Relaxed structures from a DFT study of these cases:
- a bilayer of α-In2Se3 (fourfold side up) on α-In2Se3 (fourfold side down) in AbBcA BaCcB stacking; at -4% biaxial strain, sites lettered from the bottom, anions in capitals
- a bilayer of α-In2Se3 (fourfold side up) on α-In2Se3 (fourfold side down) midway between AbBcA BaCcB and AbBcA CbAaC stacking; at -4% biaxial strain, sites lettered from the bottom, anions in capitals
- a bilayer of α-In2Se3 (fourfold side up) on α-In2Se3 (fourfold side down) in AbBcA AcBbA stacking; at -4% biaxial strain, sites lettered from the bottom, anions in capitals
- a bilayer of α-In2Se3 (fourfold side up) on α-In2Se3 (fourfold side down) sliding from AbBcA BaCcB to AbBcA CbAaC stacking; at -4% biaxial strain, sites lettered from the bottom, anions in capitals
- a bilayer of α-In2Se3 (fourfold side up) on α-In2Se3 (fourfold side down) with its upper layer shifted 5/12 of the cell's long diagonal from AbBcA AcBbA stacking; at -4% biaxial strain, sites lettered from the bottom, anions in capitals

They can include metastable forms, forms that only their symmetry keeps from distorting, and reference structures, such as a clean host or a free molecule. Many lattices were held, and may come from another functional.

A free-standing sheet (4 In and 6 Se atoms), relaxed in r2SCAN+rVV10:
10
Lattice="3.3486 -1.9333 0 3.3486 1.9333 0 0 0 32" pbc="T T F"
Se 0 0 7.119
In 2.232 0 8.455
Se 2.232 0 10.957
In 4.465 0 12.691
Se 0 0 14.08
Se 0 0 17.92
In 4.465 0 19.309
Se 2.232 0 21.043
In 2.232 0 23.545
Se 0 0 24.881

A free-standing sheet (4 In and 6 Se atoms), relaxed in r2SCAN+rVV10 with the layers' lateral shift held:
10
Lattice="3.3486 -1.9333 0 3.3486 1.9333 0 0 0 32" pbc="T T F"
Se 0.044 0 7.518
In 2.278 0 8.854
Se 2.214 0 11.355
In 4.43 0 13.089
Se 6.66 0 14.479
Se 2.106 0 17.647
In 6.6 0 19.025
Se 3.935 0 20.943
In 2.043 0 22.859
Se 6.523 0 24.231

A free-standing sheet (4 In and 6 Se atoms), relaxed in r2SCAN+rVV10:
10
Lattice="3.3486 -1.9333 0 3.3486 1.9333 0 0 0 32" pbc="T T F"
Se 0 0 7.464
In 2.232 0 8.8
Se 2.232 0 11.302
In 4.465 0 13.035
Se 0 0 14.424
Se 2.232 0 17.575
In 0 0 18.965
Se 4.465 0 20.698
In 4.465 0 23.2
Se 2.232 0 24.537

A free-standing sheet (4 In and 6 Se atoms), relaxed in r2SCAN+rVV10 with the layers' lateral shift held:
10
Lattice="3.3486 -1.9333 0 3.3486 1.9333 0 0 0 32" pbc="T T F"
Se 6.609 0 7.443
In 2.14 0 8.779
Se 2.272 0 11.278
In 4.535 0 13.012
Se 0.072 0 14.402
Se 2.746 0 17.597
In 0.514 0 18.987
Se 5 0 20.721
In 5.08 0 23.222
Se 2.845 0 24.558

A free-standing sheet (4 In and 6 Se atoms), relaxed in r2SCAN+rVV10 with the layers' lateral shift held:
10
Lattice="3.3486 -1.9333 0 3.3486 1.9333 0 0 0 32" pbc="T T F"
Se 6.69 0 7.407
In 2.225 0 8.743
Se 2.235 0 11.245
In 4.47 0 12.978
Se 0.008 0 14.368
Se 3.356 0 17.632
In 1.121 0 19.022
Se 5.583 0 20.755
In 5.573 0 23.257
Se 3.341 0 24.593

A free-standing sheet (4 In and 6 Se atoms), relaxed in rev-vdW-DF2:
10
Lattice="3.3726 -1.9472 0 3.3726 1.9472 0 0 0 32" pbc="T T F"
Se 0 0 7.096
In 2.248 0 8.453
Se 2.248 0 10.984
In 4.497 0 12.718
Se 0 0 14.129
Se 0 0 17.871
In 4.497 0 19.282
Se 2.248 0 21.016
In 2.248 0 23.547
Se 0 0 24.904

A free-standing sheet (4 In and 6 Se atoms), relaxed in rev-vdW-DF2 with the layers' lateral shift held:
10
Lattice="3.3726 -1.9472 0 3.3726 1.9472 0 0 0 32" pbc="T T F"
Se 0.055 0 7.515
In 2.306 0 8.872
Se 2.225 0 11.403
In 4.453 0 13.136
Se 6.699 0 14.549
Se 2.12 0 17.579
In 6.646 0 18.981
Se 3.964 0 20.908
In 2.058 0 22.833
Se 6.572 0 24.226

A free-standing sheet (4 In and 6 Se atoms), relaxed in rev-vdW-DF2:
10
Lattice="3.3726 -1.9472 0 3.3726 1.9472 0 0 0 32" pbc="T T F"
Se 0 0 7.453
In 2.248 0 8.81
Se 2.248 0 11.342
In 4.497 0 13.075
Se 0 0 14.488
Se 2.248 0 17.511
In 0 0 18.926
Se 4.497 0 20.657
In 4.497 0 23.191
Se 2.248 0 24.548

A free-standing sheet (4 In and 6 Se atoms), relaxed in rev-vdW-DF2 with the layers' lateral shift held:
10
Lattice="3.3726 -1.9472 0 3.3726 1.9472 0 0 0 32" pbc="T T F"
Se 6.628 0 7.436
In 2.126 0 8.793
Se 2.301 0 11.319
In 4.59 0 13.054
Se 0.094 0 14.468
Se 2.759 0 17.531
In 0.512 0 18.945
Se 5.033 0 20.678
In 5.124 0 23.209
Se 2.873 0 24.567

A free-standing sheet (4 In and 6 Se atoms), relaxed in rev-vdW-DF2 with the layers' lateral shift held:
10
Lattice="3.3726 -1.9472 0 3.3726 1.9472 0 0 0 32" pbc="T T F"
Se 6.721 0 7.395
In 2.223 0 8.752
Se 2.259 0 11.284
In 4.515 0 13.017
Se 0.02 0 14.431
Se 3.393 0 17.569
In 1.143 0 18.983
Se 5.632 0 20.716
In 5.595 0 23.248
Se 3.348 0 24.605

A free-standing sheet (4 In and 6 Se atoms), relaxed in optB86b-vdW:
10
Lattice="3.3648 -1.9427 0 3.3648 1.9427 0 0 0 32" pbc="T T F"
Se 0 0 7.094
In 2.243 0 8.455
Se 2.243 0 10.983
In 4.486 0 12.717
Se 0 0 14.132
Se 0 0 17.868
In 4.486 0 19.283
Se 2.243 0 21.017
In 2.243 0 23.545
Se 0 0 24.906

A free-standing sheet (4 In and 6 Se atoms), relaxed in optB86b-vdW with the layers' lateral shift held:
10
Lattice="3.3648 -1.9427 0 3.3648 1.9427 0 0 0 32" pbc="T T F"
Se 0.061 0 7.509
In 2.307 0 8.87
Se 2.216 0 11.397
In 4.438 0 13.131
Se 6.679 0 14.547
Se 2.115 0 17.583
In 6.628 0 18.988
Se 3.965 0 20.913
In 2.051 0 22.833
Se 6.553 0 24.229

A free-standing sheet (4 In and 6 Se atoms), relaxed in optB86b-vdW:
10
Lattice="3.3648 -1.9427 0 3.3648 1.9427 0 0 0 32" pbc="T T F"
Se 0 0 7.446
In 2.243 0 8.807
Se 2.243 0 11.336
In 4.486 0 13.07
Se 0 0 14.486
Se 2.243 0 17.514
In 0 0 18.931
Se 4.486 0 20.663
In 4.486 0 23.193
Se 2.243 0 24.555

A free-standing sheet (4 In and 6 Se atoms), relaxed in optB86b-vdW with the layers' lateral shift held:
10
Lattice="3.3648 -1.9427 0 3.3648 1.9427 0 0 0 32" pbc="T T F"
Se 6.585 0 7.434
In 2.092 0 8.795
Se 2.311 0 11.315
In 4.6 0 13.052
Se 0.114 0 14.468
Se 2.746 0 17.53
In 0.504 0 18.947
Se 5.017 0 20.68
In 5.121 0 23.209
Se 2.875 0 24.57

A free-standing sheet (4 In and 6 Se atoms), relaxed in optB86b-vdW with the layers' lateral shift held:
10
Lattice="3.3648 -1.9427 0 3.3648 1.9427 0 0 0 32" pbc="T T F"
Se 6.716 0 7.39
In 2.229 0 8.751
Se 2.249 0 11.281
In 4.496 0 13.014
Se 0.013 0 14.43
Se 3.377 0 17.57
In 1.131 0 18.986
Se 5.614 0 20.719
In 5.594 0 23.249
Se 3.351 0 24.61

A free-standing sheet (4 In and 6 Se atoms), relaxed in LDA:
10
Lattice="3.3102 -1.9112 0 3.3102 1.9112 0 0 0 32" pbc="T T F"
Se 0 0 7.235
In 2.207 0 8.573
Se 2.207 0 11.065
In 4.414 0 12.763
Se 0 0 14.158
Se 0 0 17.842
In 4.414 0 19.237
Se 2.207 0 20.935
In 2.207 0 23.427
Se 0 0 24.765

A free-standing sheet (4 In and 6 Se atoms), relaxed in LDA with the layers' lateral shift held:
10
Lattice="3.3102 -1.9112 0 3.3102 1.9112 0 0 0 32" pbc="T T F"
Se 0.052 0 7.692
In 2.261 0 9.031
Se 2.184 0 11.522
In 4.374 0 13.22
Se 6.578 0 14.618
Se 2.086 0 17.516
In 6.523 0 18.902
Se 3.915 0 20.79
In 2.007 0 22.667
Se 6.435 0 24.042

A free-standing sheet (4 In and 6 Se atoms), relaxed in LDA:
10
Lattice="3.3102 -1.9112 0 3.3102 1.9112 0 0 0 32" pbc="T T F"
Se 0 0 7.631
In 2.207 0 8.969
Se 2.207 0 11.461
In 4.414 0 13.159
Se 0 0 14.558
Se 2.207 0 17.441
In 0 0 18.842
Se 4.414 0 20.538
In 4.414 0 23.031
Se 2.207 0 24.37

A free-standing sheet (4 In and 6 Se atoms), relaxed in LDA with the layers' lateral shift held:
10
Lattice="3.3102 -1.9112 0 3.3102 1.9112 0 0 0 32" pbc="T T F"
Se 6.523 0 7.607
In 2.105 0 8.946
Se 2.251 0 11.434
In 4.49 0 13.133
Se 0.079 0 14.532
Se 2.719 0 17.467
In 0.513 0 18.867
Se 4.946 0 20.564
In 5.015 0 23.056
Se 2.806 0 24.394

A free-standing sheet (4 In and 6 Se atoms), relaxed in LDA with the layers' lateral shift held:
10
Lattice="3.3102 -1.9112 0 3.3102 1.9112 0 0 0 32" pbc="T T F"
Se 6.588 0 7.565
In 2.173 0 8.903
Se 2.222 0 11.395
In 4.438 0 13.093
Se 0.026 0 14.492
Se 3.337 0 17.508
In 1.128 0 18.907
Se 5.532 0 20.605
In 5.483 0 23.097
Se 3.278 0 24.435

A free-standing sheet (4 In and 6 Se atoms), relaxed in r2SCAN+rVV10 with the layers' lateral shift held:
10
Lattice="3.3486 -1.9333 0 3.3486 1.9333 0 0 0 32" pbc="T T F"
Se 3.343 1.815 7.374
In 2.226 -0.125 8.71
Se 2.233 0.05 11.206
In 4.469 0.096 12.943
Se 3.356 -1.836 14.333
Se 3.356 0.386 17.667
In 1.121 0.388 19.057
Se 5.582 0.434 20.794
In 5.574 0.608 23.29
Se 3.343 0.602 24.626
